Relaxed crystal structures

RbDyO2 (R-3m), relaxed in PBE:
{"group": "R-3m", "cell": {"a": 3.511, "c": 19.677}, "sites": [["Rb", "3a", 0, 0, 0], ["Dy", "3b", 0, 0, 0.5], ["O", "6c", 0, 0, 0.2251]]}

KYO2 (R-3m), relaxed in PBE:
{"group": "R-3m", "cell": {"a": 3.479, "c": 18.755}, "sites": [["K", "3a", 0, 0, 0], ["Y", "3b", 0, 0, 0.5], ["O", "6c", 0, 0, 0.2284]]}
